Relaxed point defects in In4Sn3O12 (P-1)

Each is one defect in a periodic cell, named by the atoms that it adds and removes. Nearby atoms may have rearranged, and its site needn't be the most stable one. Unless it was free, the lattice is the bulk crystal's, which may come from another functional.

F in place of one O atom (FIn24O71Sn18, charge +1), loosely relaxed in r2SCAN:
114
Lattice="-7.1883 6.1933 -0.009 2.0948 2.4185 -12.0969 -11.3367 -6.1997 -0.0059" pbc="T T T"
O -11.033 3.333 -11.661
O -4.847 3.326 -11.671
O -8.802 4.82 -11.678
O -2.649 4.852 -11.66
O -10.01 -2.862 -11.646
O -7.82 -1.344 -11.631
In -12.92 4.242 -11.489
In -6.729 4.221 -11.475
In -0.565 4.236 -11.471
Sn -10.954 1.312 -10.972
Sn -4.754 1.327 -10.996
Sn -5.763 7.507 -10.991
O -13.033 1.564 -10.944
O -6.839 1.576 -10.912
O -0.66 1.558 -10.936
O -10.628 -0.539 -10.18
O -4.47 -0.533 -10.225
O -5.449 5.655 -10.195
In -9.794 4.415 -9.878
In -3.602 4.424 -9.857
In -8.788 -1.783 -9.84
O -15.778 2.202 -9.671
O -9.591 2.209 -9.688
O -3.421 2.213 -9.69
O -6.428 -2.345 -9.436
O -7.437 3.848 -9.43
O -1.266 3.848 -9.428
Sn -13.839 1.839 -9.05
Sn -7.666 1.838 -9.03
Sn -1.494 1.837 -9.049
O -14.192 -0.142 -8.599
O -8.031 -0.146 -8.592
O -11.923 1.362 -8.556
O -9.064 6.053 -8.625
O 0.41 1.349 -8.54
O -5.756 1.353 -8.532
In -11.675 -0.786 -8.274
In -5.504 -0.788 -8.278
In -6.489 5.409 -8.292
O -10.826 4.213 -7.981
O -4.629 4.214 -7.962
O -9.809 -1.983 -7.946
In -9.577 -3.937 -7.218
In -10.598 2.272 -7.191
In -4.426 2.271 -7.185
O -14.595 2.117 -7.132
O -8.417 2.086 -7.11
O -2.257 2.097 -7.127
Sn -14.823 -0.664 -6.679
Sn -8.661 -0.67 -6.667
Sn -9.673 5.535 -6.699
O -12.819 -1.329 -6.563
O -6.654 -1.335 -6.56
O -7.655 4.877 -6.598
O -10.486 0.189 -6.531
O -4.315 0.183 -6.533
O -5.314 6.385 -6.549
O -11.131 -3.984 -5.607
O -12.124 2.23 -5.562
O -5.953 2.23 -5.567
O -9.783 3.755 -5.558
O -8.791 -2.45 -5.507
Sn -7.765 3.122 -5.453
O -3.617 3.76 -5.525
Sn -6.774 -3.117 -5.412
Sn -1.618 3.085 -5.437
O -1.846 0.304 -4.976
O -14.185 0.352 -4.983
In -6.86 6.329 -4.964
In -12.005 0.144 -4.915
In -5.831 0.138 -4.936
O -8.01 0.272 -4.937
O -6.62 4.41 -4.155
O -11.778 -1.812 -4.144
O -5.6 -1.803 -4.138
In -9.98 -3.104 -3.898
In -10.914 3.21 -3.858
In -4.763 3.201 -3.828
O -16.851 1.002 -3.604
O -10.639 1.054 -3.58
O -7.451 -3.587 -3.462
O -4.529 1.043 -3.537
O -8.394 2.623 -3.52
O -2.228 2.559 -3.506
Sn -14.941 0.577 -3.062
Sn -2.597 0.578 -3.059
Sn -8.728 0.694 -3.067
F -9.111 -1.398 -2.754
O -15.157 -1.439 -2.668
O -9.995 4.764 -2.677
O -12.991 0.214 -2.46
O -6.889 0.141 -2.395
O -0.659 0.242 -2.416
In -12.818 -2.009 -2.251
In -6.51 -2.041 -2.211
In -7.627 4.236 -2.242
O -10.882 -3.216 -1.935
O -11.927 2.917 -1.939
O -5.817 2.933 -1.934
O -9.565 0.731 -1.18
O -3.408 0.842 -1.168
O -15.761 0.867 -1.186
Sn -10.654 -5.094 -1.104
Sn -11.664 1.07 -1.115
Sn -5.491 1.086 -1.129
In -15.861 -1.849 -0.632
In -3.481 -1.833 -0.622
O -13.773 -2.459 -0.456
O -7.671 -2.4 -0.52
In -9.731 -1.839 -0.53
O -5.388 -0.954 -0.472
O -11.597 -0.939 -0.464
O -8.603 3.723 -0.468
O -6.408 5.272 -0.467

One interstitial F atom (FIn24O72Sn18, charge -1), loosely relaxed in r2SCAN:
115
Lattice="-7.1883 6.1933 -0.009 2.0948 2.4185 -12.0969 -11.3367 -6.1997 -0.0059" pbc="T T T"
O -10.035 -2.855 -11.66
O -7.713 -1.58 -11.698
O -10.953 3.306 -11.725
O -8.82 4.888 -11.659
O -2.621 4.924 -11.656
O -4.789 3.399 -11.648
In -12.858 4.125 -11.481
In -6.731 4.234 -11.471
In -0.592 4.231 -11.446
Sn -10.804 1.273 -11.066
Sn -4.739 1.314 -11
O -6.751 1.731 -11.003
Sn -5.777 7.53 -10.987
O -12.928 1.6 -10.911
O -0.692 1.603 -10.931
F -8.777 0.395 -10.808
O -4.446 -0.546 -10.186
O -5.492 5.669 -10.179
O -10.844 -0.575 -10.138
In -8.817 -1.724 -9.896
In -9.801 4.434 -9.872
In -3.625 4.428 -9.878
O -15.773 2.222 -9.694
O -3.453 2.189 -9.651
O -9.721 2.27 -9.572
O -6.407 -2.347 -9.414
O -7.481 3.84 -9.439
O -1.354 3.833 -9.391
Sn -7.721 1.802 -9.112
Sn -13.841 1.843 -9.046
Sn -1.508 1.835 -9.036
O -14.268 -0.139 -8.614
O -5.802 1.342 -8.558
O -9.035 6.049 -8.606
O -8.013 -0.168 -8.528
O 0.406 1.365 -8.54
In -5.518 -0.786 -8.27
O -12.043 1.329 -8.337
In -6.534 5.404 -8.287
In -11.714 -0.787 -8.241
O -9.826 -1.979 -7.969
O -4.665 4.199 -7.974
O -10.832 4.241 -7.943
In -9.593 -3.923 -7.202
In -10.598 2.274 -7.194
In -4.448 2.255 -7.217
O -14.632 2.131 -7.138
O -8.427 2.114 -7.142
O -2.261 2.071 -7.111
Sn -14.853 -0.689 -6.698
Sn -8.668 -0.682 -6.656
Sn -9.682 5.529 -6.683
O -12.845 -1.35 -6.563
O -7.669 4.867 -6.579
O -6.64 -1.343 -6.543
O -10.485 0.178 -6.489
O -4.321 0.197 -6.529
O -5.341 6.372 -6.548
O -11.113 -3.978 -5.58
O -5.956 2.23 -5.582
O -8.796 -2.445 -5.522
O -12.131 2.242 -5.534
Sn -7.784 3.085 -5.451
O -9.797 3.75 -5.535
O -3.625 3.735 -5.543
Sn -6.778 -3.115 -5.427
Sn -1.608 3.073 -5.433
O -14.218 0.33 -5.033
O -8.011 0.305 -4.967
O -1.842 0.297 -4.971
In -5.842 0.147 -4.917
In -12.029 0.16 -4.899
In -6.857 6.339 -4.935
O -11.762 -1.805 -4.169
O -6.623 4.403 -4.159
O -5.639 -1.788 -4.124
In -9.906 -2.998 -3.81
In -10.954 3.218 -3.842
In -4.774 3.196 -3.845
O -16.867 1.03 -3.56
O -10.665 1.072 -3.556
O -4.481 1.064 -3.59
O -7.437 -3.629 -3.51
O -2.179 2.545 -3.508
O -8.379 2.564 -3.528
Sn -14.938 0.555 -3.105
Sn -8.753 0.587 -3.054
Sn -2.584 0.576 -3.052
O -15.114 -1.476 -2.721
O -10.015 4.762 -2.676
O -8.983 -1.421 -2.633
O -12.995 0.25 -2.572
O -6.815 0.221 -2.43
O -0.658 0.174 -2.418
In -12.78 -1.984 -2.289
In -6.667 -1.998 -2.235
In -7.643 4.169 -2.248
O -10.936 -3.29 -1.909
O -11.999 2.976 -1.943
O -5.789 2.964 -1.933
O -15.691 0.702 -1.21
O -3.418 0.861 -1.172
O -9.539 1.019 -1.219
Sn -11.633 1.127 -1.218
Sn -10.62 -5.159 -1.137
Sn -5.489 1.124 -1.116
O -11.534 -0.859 -0.717
In -9.692 -1.921 -0.573
In -15.798 -1.77 -0.636
In -3.512 -1.825 -0.621
O -13.712 -2.434 -0.483
O -5.406 -0.921 -0.46
O -7.608 -2.501 -0.437
O -8.612 3.787 -0.444
O -6.392 5.252 -0.446

Zr in place of one In atom (In23O72Sn18Zr, charge +1), loosely relaxed in r2SCAN:
114
Lattice="-7.1883 6.1933 -0.009 2.0948 2.4185 -12.0969 -11.3367 -6.1997 -0.0059" pbc="T T T"
O -7.829 -1.322 -11.652
O -11.043 3.322 -11.688
O -4.849 3.329 -11.656
O -8.822 4.837 -11.674
O -10.03 -2.866 -11.618
O -2.655 4.855 -11.647
In -12.924 4.239 -11.5
In -6.738 4.224 -11.478
In -0.58 4.243 -11.459
Sn -10.946 1.31 -10.995
Sn -4.754 1.319 -10.989
Sn -5.779 7.493 -10.97
O -13.034 1.57 -10.947
O -6.838 1.568 -10.928
O -0.673 1.56 -10.929
O -10.637 -0.537 -10.179
O -4.458 -0.539 -10.204
O -5.458 5.648 -10.176
In -9.799 4.416 -9.876
In -8.783 -1.771 -9.845
In -3.614 4.419 -9.849
O -15.788 2.203 -9.657
O -9.597 2.211 -9.707
O -3.428 2.209 -9.671
O -6.439 -2.343 -9.445
O -7.445 3.85 -9.437
O -1.272 3.849 -9.418
Sn -13.844 1.839 -9.05
Sn -7.669 1.841 -9.049
Sn -1.499 1.833 -9.046
O -14.196 -0.143 -8.582
O -8.033 -0.139 -8.609
O -9.058 6.047 -8.612
O 0.402 1.343 -8.531
O -11.935 1.363 -8.547
O -5.763 1.353 -8.531
In -11.677 -0.784 -8.268
In -5.496 -0.786 -8.285
In -6.504 5.395 -8.279
O -10.824 4.209 -7.973
O -4.633 4.206 -7.952
O -9.798 -1.98 -7.942
In -9.578 -3.942 -7.23
In -10.605 2.271 -7.187
In -4.424 2.261 -7.185
O -14.606 2.138 -7.124
O -8.43 2.097 -7.13
O -2.242 2.099 -7.124
Sn -14.829 -0.684 -6.672
Sn -8.648 -0.637 -6.686
Sn -9.671 5.524 -6.689
O -6.646 -1.326 -6.573
O -7.66 4.86 -6.578
O -12.807 -1.343 -6.543
O -10.488 0.19 -6.534
O -4.309 0.182 -6.529
O -5.322 6.38 -6.549
O -12.125 2.225 -5.564
O -5.949 2.235 -5.567
O -11.083 -3.93 -5.548
O -8.787 -2.394 -5.504
O -3.612 3.744 -5.52
O -9.787 3.756 -5.538
Sn -6.751 -3.092 -5.431
Sn -7.782 3.079 -5.432
Sn -1.61 3.07 -5.433
O -14.175 0.312 -4.981
O -8.002 0.321 -4.98
O -1.829 0.343 -4.985
In -6.861 6.321 -4.958
In -11.999 0.134 -4.911
In -5.827 0.152 -4.916
O -11.694 -1.83 -4.129
O -5.61 -1.802 -4.142
O -6.633 4.403 -4.142
Zr -9.88 -3.032 -3.847
In -10.918 3.2 -3.837
In -4.775 3.199 -3.829
O -16.784 1.113 -3.747
O -10.669 1.057 -3.563
O -4.486 1.06 -3.562
O -7.493 -3.589 -3.506
O -8.402 2.562 -3.504
O -2.196 2.577 -3.495
Sn -14.933 0.568 -3.072
Sn -8.759 0.581 -3.067
Sn -2.574 0.586 -3.052
O -15.183 -1.431 -2.675
O -9.068 -1.44 -2.731
O -9.981 4.768 -2.673
O -13.001 0.202 -2.467
O -6.84 0.178 -2.427
O -0.612 0.225 -2.438
In -12.804 -2.004 -2.24
In -6.588 -2.01 -2.233
In -7.648 4.193 -2.241
O -10.916 -3.297 -1.969
O -11.97 2.933 -1.941
O -5.808 2.94 -1.922
O -9.575 0.788 -1.168
O -15.804 0.877 -1.226
O -3.397 0.858 -1.17
Sn -11.664 1.084 -1.131
Sn -5.492 1.091 -1.117
Sn -10.689 -5.108 -1.04
In -15.872 -1.849 -0.63
In -9.68 -1.797 -0.622
In -3.502 -1.836 -0.622
O -13.783 -2.457 -0.458
O -7.622 -2.435 -0.479
O -11.59 -0.952 -0.497
O -5.389 -0.932 -0.461
O -8.616 3.733 -0.451
O -6.42 5.265 -0.427

Zr in place of one Sn atom (In24O72Sn17Zr), loosely relaxed in r2SCAN:
114
Lattice="-7.1883 6.1933 -0.009 2.0948 2.4185 -12.0969 -11.3367 -6.1997 -0.0059" pbc="T T T"
O -9.986 -2.87 -11.678
O -7.81 -1.313 -11.666
O -4.857 3.339 -11.652
O -2.637 4.833 -11.652
O -8.826 4.861 -11.658
O -11.03 3.337 -11.642
In -6.744 4.24 -11.479
In -0.546 4.217 -11.481
In -12.906 4.26 -11.473
Sn -10.936 1.309 -10.993
Sn -4.756 1.324 -10.988
Sn -5.754 7.511 -11.015
O -13.023 1.552 -10.943
O -6.843 1.58 -10.932
O -0.658 1.57 -10.931
O -10.621 -0.541 -10.189
O -4.447 -0.522 -10.177
O -5.467 5.665 -10.188
In -8.773 -1.775 -9.873
In -9.793 4.416 -9.865
In -3.62 4.421 -9.864
O -15.773 2.208 -9.693
O -9.6 2.205 -9.677
O -3.42 2.214 -9.676
O -6.427 -2.344 -9.436
O -1.257 3.849 -9.433
O -7.446 3.854 -9.434
Sn -13.845 1.834 -9.059
Sn -7.667 1.84 -9.046
Sn -1.487 1.839 -9.045
O -14.215 -0.147 -8.612
O -8.028 -0.143 -8.606
O -9.047 6.052 -8.607
O -11.938 1.352 -8.544
O -5.759 1.363 -8.533
O 0.414 1.357 -8.515
In -11.666 -0.791 -8.285
In -5.494 -0.781 -8.276
In -6.507 5.413 -8.277
O -9.796 -1.989 -7.969
O -10.818 4.207 -7.97
O -4.645 4.215 -7.962
In -9.583 -3.931 -7.183
In -10.595 2.262 -7.197
In -4.42 2.27 -7.183
O -14.599 2.098 -7.138
O -8.421 2.104 -7.129
O -2.244 2.115 -7.128
Sn -14.832 -0.674 -6.685
Sn -8.654 -0.675 -6.686
Sn -9.668 5.519 -6.686
O -12.824 -1.332 -6.586
O -6.644 -1.338 -6.58
O -7.655 4.862 -6.576
O -10.482 0.179 -6.546
O -4.309 0.183 -6.538
O -5.322 6.382 -6.513
O -11.107 -3.968 -5.555
O -12.129 2.228 -5.587
O -5.951 2.233 -5.573
O -8.78 -2.451 -5.535
O -9.792 3.745 -5.539
O -3.618 3.752 -5.533
Sn -6.77 -3.112 -5.433
Sn -7.778 3.088 -5.435
Sn -1.608 3.089 -5.428
O -14.196 0.309 -4.983
O -8.012 0.299 -4.985
O -1.842 0.316 -4.99
In -12.014 0.149 -4.938
In -5.841 0.144 -4.93
In -6.855 6.347 -4.906
O -11.805 -1.791 -4.166
O -5.624 -1.801 -4.147
O -6.627 4.403 -4.142
In -9.938 -2.975 -3.837
In -10.947 3.192 -3.841
In -4.759 3.196 -3.831
O -4.505 1.048 -3.582
O -10.668 1.054 -3.592
O -7.401 -3.64 -3.511
O -16.886 1.05 -3.481
O -8.393 2.552 -3.515
O -2.24 2.559 -3.51
Sn -14.928 0.573 -3.062
Sn -8.765 0.575 -3.067
Sn -2.604 0.566 -3.071
O -15.174 -1.433 -2.668
O -8.994 -1.436 -2.673
O -10.018 4.744 -2.685
O -12.997 0.201 -2.44
O -6.836 0.196 -2.429
O -0.697 0.2 -2.441
In -12.82 -2.003 -2.256
In -7.653 4.178 -2.252
In -6.641 -2.01 -2.246
O -11.002 -3.21 -1.941
O -11.99 2.937 -1.931
O -5.801 2.928 -1.933
Zr -10.608 -5.09 -1.195
O -9.59 0.848 -1.181
O -3.41 0.838 -1.18
O -15.713 0.878 -1.172
Sn -11.678 1.096 -1.111
Sn -5.496 1.085 -1.117
In -15.861 -1.874 -0.626
In -9.689 -1.806 -0.627
In -3.512 -1.826 -0.628
O -13.775 -2.462 -0.458
O -11.578 -0.917 -0.451
O -5.398 -0.928 -0.455
O -8.623 3.742 -0.465
O -6.399 5.232 -0.468
O -7.606 -2.434 -0.45
